Relaxed structures: amorphous As24Te48.6Se27.4

A learned potential made each cell by melting and quenching, and set its density. DFT then relaxed only the atoms.

A cell of the glass (As20Se22Te40), relaxed in r2SCAN-D3:
82
Lattice="13.9502 0 0 0 13.9502 0 0 0 13.9502" pbc="T T T"
Se 9.748 4.65 0.047
Se 6.116 0.75 0.11
As 13.689 4.971 0.059
Se 1.346 6.731 0.203
As 6.966 12.449 0.496
Te 5.39 8.017 0.709
As 7.99 7.802 0.841
Te 12.13 1.751 0.873
Te 3.347 11.259 0.973
Se 11.394 7.704 1.182
Se 9.198 13.079 1.234
Te 2.385 13.887 1.19
As 11.342 10.083 1.435
As 7.863 5.371 1.452
Te 0.425 3.073 1.862
Te 7.196 1.903 2.14
Se 13.491 10.01 2.563
As 13.321 7.622 2.78
Te 11.54 4.327 3.166
Se 7.867 10.088 3.313
Te 4.862 2.609 3.434
Te 0.965 12.881 3.396
Te 5.855 7.143 3.478
Te 3.342 6.035 3.669
As 10.23 9.904 3.653
Te 9.011 5.549 3.792
Te 2.293 8.567 4.004
Te 4.873 12.235 4.023
As 7.59 12.326 4.195
Te 10.762 12.344 4.421
Se 13.796 0.777 4.724
Se 9.194 1.492 4.891
Se 12.34 7.696 5.008
Te 12.961 5.27 5.362
As 5.765 1.548 5.659
Se 2.464 3.07 5.729
As 7.693 3.054 5.961
Te 11.131 2.266 6.402
Se 11.65 11.014 6.469
As 1.418 1.053 6.564
As 2.765 8.825 6.64
Se 1.832 11.05 6.568
As 5.132 11.723 6.589
Se 7.54 11.992 6.571
Te 5.307 5.384 6.7
Se 5.127 9.318 6.794
As 4.403 2.938 7.187
Te 9.478 8.36 7.304
Te 12.796 12.652 8.074
Se 13.889 2.16 8.189
Se 9.459 5.961 8.209
Te 1.818 5.612 8.411
Te 13.438 8.732 8.414
Te 10.153 0.875 8.541
Te 7.888 2.463 8.576
Te 11.947 5.523 8.754
As 0.776 10.998 8.763
Te 5.993 6.127 9.191
Se 8.695 9.723 9.234
Te 3.541 13.261 9.315
Te 1.825 3.041 9.683
Te 3.415 7.011 10.106
Se 10.61 10.584 10.463
Se 5.17 3.019 10.661
Te 5.503 0.403 10.898
As 0.21 7.968 10.851
Te 12.061 6.463 11.389
Te 13.437 13.61 11.507
Te 2.176 0.282 11.595
Se 8.999 0.003 11.676
Te 8.437 4.735 11.841
Te 5.95 8.871 11.762
As 7.499 12.053 11.987
Te 12.312 2.143 12.131
Te 8.397 7.68 12.147
Te 13.716 10.164 12.233
Te 2.555 10.483 12.4
As 1.752 4.931 12.602
As 9.508 10.66 12.597
Te 5.305 4.077 12.956
As 10.526 12.876 13.177
Se 3.016 3.361 13.921

A cell of the glass (As20Se23Te40), relaxed in r2SCAN-D3:
83
Lattice="14.005 0 0 0 14.005 0 0 0 14.005" pbc="T T T"
Te 1.984 6.026 0.175
Te 5.999 12.965 0.61
Se 8.082 11.547 0.699
Te 13.337 13.605 0.887
As 7.751 5.868 0.966
As 11.663 1.637 1.23
Se 6.161 7.701 1.179
Te 12.266 8.314 1.168
As 1.256 4.082 1.734
Te 0.223 10.247 1.739
Te 3.44 1.235 2.51
Te 2.464 8.883 2.729
Te 3.058 11.587 2.826
Se 3.389 3.753 2.923
Te 8.93 12.778 2.946
As 6.685 4.918 3.05
Te 8.124 2.681 3.191
Te 11.628 4.657 3.178
Te 9.921 8.941 3.214
Se 10.98 11.308 3.285
Se 12.524 2.307 3.448
Te 0.131 5.852 3.399
Te 7.176 10.003 3.837
Se 13.978 13.573 4.226
Se 8.27 6.311 4.254
Se 4.602 7.362 4.537
Te 5.929 13.885 4.661
As 1.44 11.811 4.972
As 1.559 1.182 5.299
As 6.789 7.887 5.41
Se 8.342 2.857 5.792
Te 5.898 11.495 5.972
Te 9.205 12.978 6.159
Se 13.458 7.578 6.262
Se 11.392 6.359 6.411
Se 2.518 13.365 6.496
As 7.383 0.851 6.682
Te 11.37 0.498 6.928
Te 3.945 2.99 6.906
Te 2.18 5.13 6.923
Te 3.679 7.438 6.966
Se 13.241 11.281 7.013
Se 9.673 9.629 7.246
Te 0.127 2.407 7.314
Se 8.457 6.05 7.925
As 10.386 7.507 8.228
Te 13.821 9.137 8.285
Se 12.16 12.784 8.585
Se 6.656 9.101 9.335
Se 3.61 10.971 9.421
Te 1.286 1.13 9.466
As 3.626 2.482 9.476
As 8.906 10.023 9.526
Se 5.108 0.607 9.595
Te 11.458 3.193 9.565
Se 5.566 5.448 9.738
Te 7.601 12.298 9.852
Te 13.619 4.952 10.027
As 7.509 6.86 9.981
Te 7.322 2.1 10.145
As 9.233 0.319 10.344
Te 2.474 7.343 10.26
As 1.383 10.921 10.292
Te 9.52 4.269 11.209
As 4.405 11.791 11.556
As 4.517 6.307 11.733
Te 12.154 10.727 11.776
Te 12.512 6.59 11.919
As 1.673 9.141 12.019
Te 2.014 12.899 12.003
As 2.852 4.529 12.144
Te 12.604 13.458 12.166
Te 9.404 8.16 12.685
Te 6.73 8.812 12.923
Te 9.583 0.411 13.023
Se 3.722 9.896 13.008
Se 4.418 2.977 13.131
Se 6.966 4.747 13.072
As 11.092 4.888 13.319
Te 12.923 3.048 13.387
Te 2.48 1.46 13.876
Te 7.234 1.475 13.926
As 10.695 10.1 13.897

A cell of the glass (As18Se21Te38), relaxed in r2SCAN-D3:
77
Lattice="13.673 0 0 0 13.673 0 0 0 13.673" pbc="T T T"
Te 6.434 5.144 0.225
Te 2.893 5.593 0.264
Se 1.727 8.994 0.696
Te 6.66 2.228 0.875
As 9.615 0.969 1.132
As 3.727 7.836 1.388
Te 4.713 13.358 1.701
As 8.612 12.444 1.813
Te 0.389 2.455 1.877
Te 13.34 6.331 2.378
Te 11.977 0.64 2.478
Te 10.143 4.197 2.573
As 8.385 2.175 2.88
Te 12.102 8.751 2.945
Te 3.533 11.17 3.137
Se 8.152 7.316 3.215
Te 7.208 9.674 3.294
Te 1.01 12.117 3.357
Se 10.139 11.97 3.613
Se 3.217 7.363 3.763
Se 6.61 13.045 3.79
As 5.071 5.842 4.045
As 10.35 7.247 4.221
Te 3.343 3.875 4.395
Se 4.952 1.885 4.466
Te 11.381 2.755 4.584
As 1.433 0.408 5.148
Te 8.421 12.819 5.724
Se 7.95 4.96 5.876
Te 7.443 9.955 6.076
Te 1.116 6.037 6.155
Se 13.026 0.279 6.334
Te 1.121 9.866 6.348
Te 11.899 11.571 6.347
Te 9.966 8.746 6.389
Te 5.914 6.421 6.507
Te 3.863 9.164 6.488
Se 3.027 13.062 6.608
As 4.518 1.275 6.82
Se 11.3 4.508 6.849
As 13.56 3.805 6.943
Se 7.584 2.891 6.993
As 13.197 7.887 7.039
Te 6.472 13.524 7.86
Se 2.715 3.137 8.547
Se 10.52 1.307 8.623
As 9.184 3.315 8.819
Te 4.541 10.484 8.8
Se 11.446 11.402 8.85
Se 0.35 3.497 9.296
Te 2.999 6.554 9.388
Te 10.661 6.793 9.527
Se 13.133 7.487 9.484
As 0.004 10.783 9.605
Se 6.975 5.854 9.848
Se 0.502 13.102 9.895
Te 4.181 3.078 10.579
Te 3.048 8.987 10.638
As 7.282 8.105 10.708
As 10.06 0.604 10.863
Te 7.967 2.207 10.959
Te 11.675 4.17 11.125
As 4.806 5.621 11.059
Te 2.679 12.745 11.158
As 9.725 8.484 11.268
Te 12.914 9.901 12.019
Se 11.727 1.837 12.16
Te 7.656 12.04 12.169
Te 9.293 4.68 12.824
Te 6.503 7.983 13.196
Te 12.762 12.277 13.327
Se 1.443 1.619 13.383
Te 10.23 7.201 13.498
Te 5.364 11.298 13.476
As 0.582 6.96 13.642
Se 9.58 11.122 13.56
As 1.714 12.906 13.624

A cell of the glass (As20Se22Te39), relaxed in r2SCAN-D3:
81
Lattice="13.8863 0 0 0 13.8863 0 0 0 13.8863" pbc="T T T"
Te 0.031 10.35 0.339
Te 2.748 2.216 0.407
Se 4.599 7.786 0.562
As 12.255 5.842 0.9
Se 10.997 3.768 1.2
Te 11.347 9.109 1.425
Te 13.04 1.333 1.625
Te 4.861 10.114 1.623
Se 9.788 11.102 1.712
Te 8.161 0.361 1.802
As 5.867 1.607 1.913
Te 7.093 4.745 1.908
Te 8.986 6.896 2.074
Se 0.662 13.191 2.137
Te 3.152 4.982 2.366
As 2.515 0.901 2.708
Se 4.579 13.562 2.73
Te 1.838 10.492 3.7
Te 3.88 7.28 3.794
Se 13.572 5.212 4.037
As 0.304 7.609 4.209
Te 7.737 8.096 4.208
As 9.748 11.013 4.153
As 7.987 0.034 4.443
Te 13.115 1.892 4.439
Te 7.61 3.68 4.411
Te 3.512 3.163 4.529
Se 7.393 11.546 4.559
Se 10.85 2.998 4.728
Te 13.196 11.118 4.689
Se 10.3 13.354 4.68
As 11.36 5.388 4.917
Te 3.56 11.699 5.483
Se 5.463 4.646 5.702
Se 2.19 7.19 5.654
Te 12.668 8.694 6.063
Se 8.596 7.124 6.444
Se 4.73 1.187 6.545
Se 11.972 5.668 7.263
As 8.883 9.373 7.326
Te 1.748 1.035 7.431
Te 0.415 4.586 7.369
Te 12.832 0.831 7.522
As 5.33 3.148 7.71
Te 7.013 13.133 7.75
Te 3.072 10.243 7.796
Te 7.979 3.303 7.908
Te 6.375 9.68 8.249
As 0.721 11.365 8.357
Te 5.84 6.909 8.521
Se 9.366 12.436 8.594
Te 10.341 8.302 9.221
As 2.25 13.097 9.262
Te 3.223 7.303 9.421
As 0.001 4.285 9.904
Te 6.107 0.423 10.109
Te 12.71 1.797 10.096
As 12.009 11.716 10.293
Te 8.112 2.26 10.483
Se 2.225 3.578 10.532
As 8.507 11.39 10.61
Te 13.744 8.025 10.666
As 0.328 10.64 10.728
Se 5.244 4.453 11.164
As 10.486 10.009 11.183
Se 10.639 4.592 11.505
As 3.179 5.605 11.508
Te 1.015 0.032 11.578
Te 4.251 10.892 11.621
As 5.766 8 12.315
Se 9.04 13.033 12.304
Te 7.116 5.703 12.469
Te 11.623 12.913 12.621
As 11.937 3.176 12.936
Te 10.605 6.808 12.923
Se 7.569 9.413 13.045
Te 0.961 7.982 13.258
Se 13.816 4.68 13.363
Te 2.529 12.143 13.395
Se 5.062 1.419 13.544
As 6.108 11.275 13.501

A cell of the glass (As18Se22Te38), relaxed in r2SCAN-D3:
78
Lattice="13.7301 0 0 0 13.7301 0 0 0 13.7301" pbc="T T T"
As 12.662 0.013 0.023
Te 1.831 12.177 0.012
Te 6.277 5.373 0.132
Te 12.502 7.998 0.275
Te 5.817 9.115 0.293
As 9.446 12.277 0.488
Te 7.213 2.704 0.63
Se 11.78 11.599 0.715
Se 3.408 1.971 0.855
Te 1.934 9.505 0.985
Te 12.918 3.308 1.131
Te 8.303 9.035 1.466
Te 2.499 6.207 1.762
Te 9.003 6.179 1.941
Se 13.093 0.978 2.17
As 4.401 10.393 2.213
Te 9.846 3.209 2.648
Te 9.018 12.969 2.973
Te 6.251 12.676 3.192
Te 1.328 4.356 3.49
Se 0.992 11.274 3.667
Se 6.761 6.504 3.773
Se 4.359 8.943 4.08
Se 10.344 9.606 4.055
Te 3.013 12.675 4.438
Te 5.848 4.137 4.551
As 7.965 9.743 4.627
As 8.063 2.76 4.697
Te 12.409 6.616 4.672
As 11.372 3.46 4.82
As 0.939 9.321 5.22
Se 11.167 1.02 5.328
Se 1.081 1.737 5.323
Se 4.766 1.511 5.385
Se 7.581 7.616 5.727
As 4.271 10.715 5.737
Te 2.544 5.64 5.754
As 11.062 8.425 6.019
Se 9.438 4.224 6.052
Te 6.848 13.047 6.231
Se 12.857 9.896 6.707
As 2.951 2.231 6.806
Se 8.252 10.88 6.759
Te 0.017 5.686 6.932
Se 2.364 10.016 7.007
Te 0.229 13.685 7.094
As 10.255 1.383 7.534
Se 2.644 0.129 8.054
Se 10.823 12.81 8.069
As 12.356 2.479 8.354
Te 6.114 2.576 8.387
Te 6.941 5.302 8.511
Se 11.166 4.643 8.887
Te 4.732 6.915 8.976
Te 6.053 13.126 9.039
Te 6.53 8.944 9.081
Te 11.327 9.328 9.629
Te 1.544 4.706 9.843
Se 0.195 12.242 9.961
As 11.634 13.018 10.313
Te 1.532 8.76 10.361
Se 11.971 1.645 10.584
Te 8.166 0.058 10.745
Te 7.618 2.807 10.685
Te 2.232 2.226 10.86
Te 12.709 5.096 10.901
As 13.262 10.217 11.197
Se 7.749 8.278 11.337
Te 9.319 10.245 11.306
Te 3.745 12.189 11.764
Se 4.595 4.545 12.117
As 2.504 7.89 12.611
As 5.222 1.665 13.029
As 2.502 3.635 13.097
Te 10.12 0.952 13.295
Te 10.592 6.172 13.278
As 0.768 6.331 13.491
Te 5.842 12.794 13.528

A cell of the glass (As20Se22Te40), relaxed in r2SCAN-D3:
82
Lattice="13.9502 0 0 0 13.9502 0 0 0 13.9502" pbc="T T T"
Te 9.311 11.174 0.185
As 2.729 1.706 0.456
Se 2.828 8.372 0.62
As 5.04 12.841 0.767
Te 11.743 12.162 1
Te 12.532 2.696 1.089
Te 1.618 10.589 1.106
Se 10.862 5.525 1.243
Te 0.422 0.728 1.532
As 1.094 6.885 1.474
Se 2.425 4.897 1.682
Te 8.882 1.647 1.78
Te 6.773 6.25 1.896
Te 6.131 2.006 2.083
As 5.92 8.643 2.612
Te 3.383 11.932 2.705
Te 12.423 4.693 3.109
Se 11.405 11.38 3.433
Se 7.463 12.442 3.411
Te 9.274 5.653 3.611
Te 11.275 8.86 3.6
Se 7.922 8.926 3.969
As 2.244 4.824 4.081
Te 5.667 0.195 4.196
Te 2.848 2.332 4.34
Se 4.209 8.141 4.28
Te 13.842 8.154 4.447
Te 4.582 5.71 4.934
Te 12.84 0.393 5.036
Te 9.156 2.641 4.969
As 7.24 10.85 5.223
Te 13.917 2.886 5.591
Se 7.87 6.105 5.907
Se 0.161 9.853 6.275
Te 9.482 10.78 6.645
Te 8.883 0.492 6.707
As 8.184 4.011 6.96
Te 2.102 13.718 6.982
Se 5.897 3.099 7.064
Se 11.865 3.875 7.094
Se 11.592 7.255 7.446
Te 3.765 10.55 7.431
Se 12.23 13.803 7.427
As 6.378 0.804 7.513
As 13.323 5.597 7.802
Te 5.16 8.25 8.149
As 12.533 9.337 8.097
Te 3.442 6.119 8.151
As 0.151 12.41 8.157
Te 7.535 11.442 8.672
Se 1.804 3.071 8.992
Te 8.519 8.013 9.239
As 2.651 0.784 9.344
Te 7.062 5.685 9.702
Te 4.438 11.962 9.696
Te 0.551 8.692 9.769
Se 6.791 1.199 9.91
Se 13.295 5.442 10.257
As 10.266 13.787 10.283
Te 9.72 4.005 10.451
Te 0.613 13.525 10.497
Se 11.342 11.665 10.714
As 7.862 13.157 10.686
As 3.123 3.429 10.946
Te 12.301 3.176 10.973
Te 2.809 6.07 11.03
As 6.83 7.741 11.297
Te 10.839 7.843 11.569
Te 3.475 10.319 11.697
As 9.618 10.308 11.687
Se 13.929 9.811 11.985
Se 10.763 0.721 12.509
Se 1.472 2.683 12.562
Te 6.191 3.625 12.731
As 8.825 3.864 12.95
As 8.535 1.344 13.142
Te 4.892 6.018 13.194
Se 3.429 13.687 13.158
Te 8.568 7.278 13.343
Te 5.665 10.68 13.279
Se 13.904 6.303 13.389
As 12.688 8.372 13.498
